Relaxed structures from a DFT study of these cases:
- solid Co(C7H10N2)2(C8H5F3NO)2 (C7H10N2 has SMILES CN(C)c1ccncc1, C8H5F3NO has SMILES [O-]C(=Cc1ccccn1)C(F)(F)F); molecular crystal, 1 formula unit per primitive cell
- gaseous Co(C7H10N2)2(C8H5F3NO)2 (C7H10N2 has SMILES CN(C)c1ccncc1, C8H5F3NO has SMILES [O-]C(=Cc1ccccn1)C(F)(F)F); 1 formula unit per primitive cell

They can include metastable forms, forms that only their symmetry keeps from distorting, and reference structures, such as a clean host or a free molecule. Many lattices were held, and may come from another functional.

The crystal (Co(C7H10N2)2(C8H5F3NO)2, net moment 3 μB), relaxed in rev-vdW-DF2 with the lattice free:
{"group": "P-1", "cell": {"a": 8.566, "b": 9.152, "c": 10.63, "alpha": 72.97, "beta": 68.93, "gamma": 83.22}, "sites": [["C", "2i", 0.0033, 0.1684, 0.3519], ["C", "2i", 0.0112, 0.8754, 0.7609], ["C", "2i", 0.1069, 0.7275, 0.4457], ["C", "2i", 0.1298, 0.0785, 0.1436], ["C", "2i", 0.165, 0.1511, 0.3632], ["C", "2i", 0.2076, 0.6319, 0.0094], ["C", "2i", 0.2469, 0.4984, 0.0986], ["C", "2i", 0.2562, 0.2531, 0.7109], ["C", "2i", 0.2837, 0.7668, 0.9888], ["C", "2i", 0.2947, 0.7692, 0.5674], ["C", "2i", 0.2975, 0.1016, 0.2634], ["C", "2i", 0.3599, 0.5075, 0.1615], ["C", "2i", 0.3749, 0.2264, 0.7936], ["C", "2i", 0.4345, 0.6482, 0.136], ["C", "2i", 0.4486, 0.3511, 0.795], ["Co", "1d", 0.5, 0, 0], ["F", "2i", 0.0982, 0.2042, 0.7962], ["F", "2i", 0.2401, 0.4017, 0.6392], ["F", "2i", 0.3075, 0.1706, 0.6126], ["H", "2i", 0.009, 0.64, 0.4891], ["H", "2i", 0.0716, 0.8243, 0.37], ["H", "2i", 0.1184, 0.6319, 0.9574], ["H", "2i", 0.1199, 0.0483, 0.0547], ["H", "2i", 0.1318, 0.8741, 0.7738], ["H", "2i", 0.1872, 0.1761, 0.4494], ["H", "2i", 0.1909, 0.3895, 0.1172], ["H", "2i", 0.2249, 0.6779, 0.3895], ["H", "2i", 0.2575, 0.8741, 0.9201], ["H", "2i", 0.2944, 0.7019, 0.6724], ["H", "2i", 0.3414, 0.8846, 0.5464], ["H", "2i", 0.3815, 0.7141, 0.4898], ["H", "2i", 0.3947, 0.4057, 0.2313], ["H", "2i", 0.4195, 0.4626, 0.7344], ["H", "2i", 0.4227, 0.0871, 0.2712], ["N", "2i", 0.1289, 0.7756, 0.5574], ["N", "2i", 0.2844, 0.0677, 0.1521], ["N", "2i", 0.3947, 0.7781, 0.049], ["O", "2i", 0.3906, 0.0827, 0.8524]]}

A free molecule (30 C, 1 Co, 6 F, 30 H, 6 N and 2 O atoms, net moment 3 μB), relaxed in rev-vdW-DF2:
75
pbc="F F F"
H 3.879 1.081 -4.486
H -3.879 -1.081 4.486
H 2.936 -4.14 1.296
H 2.576 -1.069 4.36
H -2.936 4.14 -1.296
H -2.576 1.069 -4.36
H 2.812 -1.196 -4.142
H -2.812 1.196 4.142
H 3.403 2.872 -2.815
H -3.403 -2.872 2.815
H 2.417 3.633 -0.877
H -2.417 -3.633 0.877
H 1.541 -2.723 -0.136
H 1.203 0.207 2.764
H -1.541 2.723 0.136
H -1.203 -0.207 -2.764
H 1.297 -1.507 -2.19
H -1.297 1.507 2.19
H 4.767 -5.24 4.216
H 4.845 -4.689 2.523
H 3.369 -5.486 3.14
H 4.595 -3.756 5.693
H 3.057 -2.86 5.767
H 4.531 -2.063 5.142
H -4.767 5.24 -4.216
H -4.845 4.689 -2.523
H -3.369 5.486 -3.14
H -4.595 3.756 -5.693
H -3.057 2.86 -5.767
H -4.531 2.063 -5.142
F 1.754 3.562 2.666
F 1.861 4.936 0.957
F -0.091 4.252 1.698
F -1.754 -3.562 -2.666
F -1.861 -4.936 -0.957
F 0.091 -4.252 -1.698
O 0.548 1.636 1.029
O -0.548 -1.636 -1.029
C 3.224 0.886 -3.634
C -3.224 -0.886 3.634
C 2.583 -3.186 1.685
C 2.381 -1.492 3.376
C -2.583 3.186 -1.685
C -2.381 1.492 -3.376
C 2.638 -0.372 -3.449
C -2.638 0.372 3.449
C 2.959 1.88 -2.711
C -2.959 -1.88 2.711
C 1.913 2.694 -0.652
C -1.913 -2.694 0.652
C 2.903 -2.752 2.994
C -2.903 2.752 -2.994
C 1.796 -2.388 0.871
C 1.603 -0.771 2.486
C -1.796 2.388 -0.871
C -1.603 0.771 -2.486
C 1.805 -0.555 -2.354
C -1.805 0.555 2.354
C 2.111 1.633 -1.602
C -2.111 -1.633 1.602
C 1.218 2.623 0.53
C -1.218 -2.623 -0.53
N 3.672 -3.504 3.839
N -3.672 3.504 -3.839
N 1.298 -1.193 1.243
N -1.298 1.193 -1.243
N 1.524 0.406 -1.449
N -1.524 -0.406 1.449
C 1.2 3.846 1.445
C -1.2 -3.846 -1.445
C 4.185 -4.791 3.403
C 3.975 -3.017 5.174
C -4.185 4.791 -3.403
C -3.975 3.017 -5.174
Co 0 0 0

A free molecule (30 C, 1 Co, 6 F, 30 H, 6 N and 2 O atoms, net moment 3 μB), relaxed in rev-vdW-DF2:
75
pbc="F F F"
H 3.732 0.115 -4.617
H -4.322 0.429 4.041
H 1.652 -4.2 3.009
H 4.517 -0.925 2.894
H -3.263 3.603 -0.969
H -2.252 0.97 -4.286
H 2.946 -2.089 -3.643
H -2.02 1.373 4.524
H 3.197 2.219 -3.387
H -4.631 -0.968 1.997
H 2.252 3.35 -1.559
H -3.786 -2.016 0.075
H 0.21 -2.844 1.546
H 2.926 0.269 1.443
H -1.699 2.299 0.402
H -0.742 -0.207 -2.751
H 1.587 -2.036 -1.548
H -0.195 0.937 2.875
H 2.765 -4.8 4.841
H 4.502 -5.13 5.029
H 3.706 -5.435 3.46
H 5.894 -3.549 4.963
H 5.328 -1.879 4.739
H 6.027 -2.776 3.359
H -5.16 4.66 -3.86
H -5.297 3.812 -2.295
H -3.969 4.974 -2.579
H -4.668 3.386 -5.467
H -3.062 2.629 -5.539
H -4.471 1.677 -4.988
F 2.051 3.935 1.993
F 1.754 4.939 0.062
F 0.02 4.244 1.219
F -1.836 -2.681 -2.943
F -3.485 -3.461 -1.719
F -1.467 -4.305 -1.514
O 0.881 1.605 0.93
O -0.528 -1.83 -0.612
C 3.159 0.083 -3.688
C -3.485 0.244 3.365
C 1.991 -3.211 2.705
C 3.573 -1.405 2.639
C -2.73 2.772 -1.427
C -2.169 1.323 -3.259
C 2.726 -1.139 -3.155
C -2.215 0.769 3.638
C 2.858 1.251 -3.012
C -3.661 -0.525 2.229
C 1.889 2.439 -1.086
C -2.774 -1.641 0.223
C 3.24 -2.692 3.125
C -2.913 2.432 -2.79
C 1.174 -2.453 1.882
C 2.686 -0.729 1.818
C -1.852 2.037 -0.648
C -1.315 0.655 -2.398
C 1.983 -1.117 -1.984
C -1.194 0.519 2.732
C 2.116 1.216 -1.805
C -2.577 -0.772 1.35
C 1.348 2.544 0.176
C -1.789 -2.113 -0.615
N 4.075 -3.394 3.953
N -3.759 3.135 -3.606
N 1.494 -1.224 1.433
N -1.141 0.988 -1.104
N 1.658 0.016 -1.33
N -1.358 -0.205 1.607
C 1.3 3.915 0.846
C -2.158 -3.135 -1.687
C 3.742 -4.757 4.333
C 5.395 -2.871 4.262
C -4.586 4.193 -3.052
C -4.001 2.678 -4.963
Co 0.18 -0.118 0.167

A free molecule (30 C, 1 Co, 6 F, 30 H, 6 N and 2 O atoms, net moment 3 μB), relaxed in rev-vdW-DF2:
75
pbc="F F F"
H -0.714 4.344 4.122
H 0.714 -4.344 -4.122
H 1.067 3.804 -3.438
H 4.284 0.955 -2.745
H -1.067 -3.804 3.438
H -4.284 -0.955 2.745
H -1.937 4.377 1.899
H 1.937 -4.377 -1.899
H 0.934 2.516 4.536
H -0.934 -2.516 -4.536
H 2.092 0.64 3.877
H -2.092 -0.64 -3.877
H -0.26 2.539 -1.811
H 2.796 -0.165 -1.136
H 0.26 -2.539 1.811
H -2.796 0.165 1.136
H -1.473 2.553 0.269
H 1.473 -2.553 -0.269
H 3.877 4.752 -5.51
H 2.715 5.104 -4.212
H 2.252 4.014 -5.551
H 5.428 3.363 -5.185
H 4.862 1.681 -4.994
H 5.574 2.557 -3.608
H -3.877 -4.752 5.51
H -2.715 -5.104 4.212
H -2.252 -4.014 5.551
H -5.428 -3.363 5.185
H -4.862 -1.681 4.994
H -5.574 -2.557 3.608
F 4.283 -1.246 1.706
F 3.626 -1.087 3.795
F 2.793 -2.65 2.494
F -4.283 1.246 -1.706
F -3.626 1.087 -3.795
F -2.793 2.65 -2.494
O 1.678 -0.698 0.851
O -1.678 0.698 -0.851
C -0.531 3.578 3.365
C 0.531 -3.578 -3.365
C 1.515 2.936 -2.958
C 3.287 1.361 -2.578
C -1.515 -2.936 2.958
C -3.287 -1.361 2.578
C -1.209 3.602 2.14
C 1.209 -3.602 -2.14
C 0.379 2.565 3.597
C -0.379 -2.565 -3.597
C 1.615 0.57 2.9
C -1.615 -0.57 -2.9
C 2.835 2.519 -3.255
C -2.835 -2.519 3.255
C 0.76 2.224 -2.04
C 2.453 0.72 -1.678
C -0.76 -2.224 2.04
C -2.453 -0.72 1.678
C -0.943 2.596 1.222
C 0.943 -2.596 -1.222
C 0.621 1.569 2.617
C -0.621 -1.569 -2.617
C 2.065 -0.412 2.052
C -2.065 0.412 -2.052
N 3.627 3.196 -4.143
N -3.627 -3.196 4.143
N 1.2 1.128 -1.393
N -1.2 -1.128 1.393
N -0.067 1.591 1.434
N 0.067 -1.591 -1.434
C 3.188 -1.331 2.525
C -3.188 1.331 -2.525
C 3.085 4.318 -4.89
C 4.934 2.667 -4.498
C -3.085 -4.318 4.89
C -4.934 -2.667 4.498
Co 0 0 0
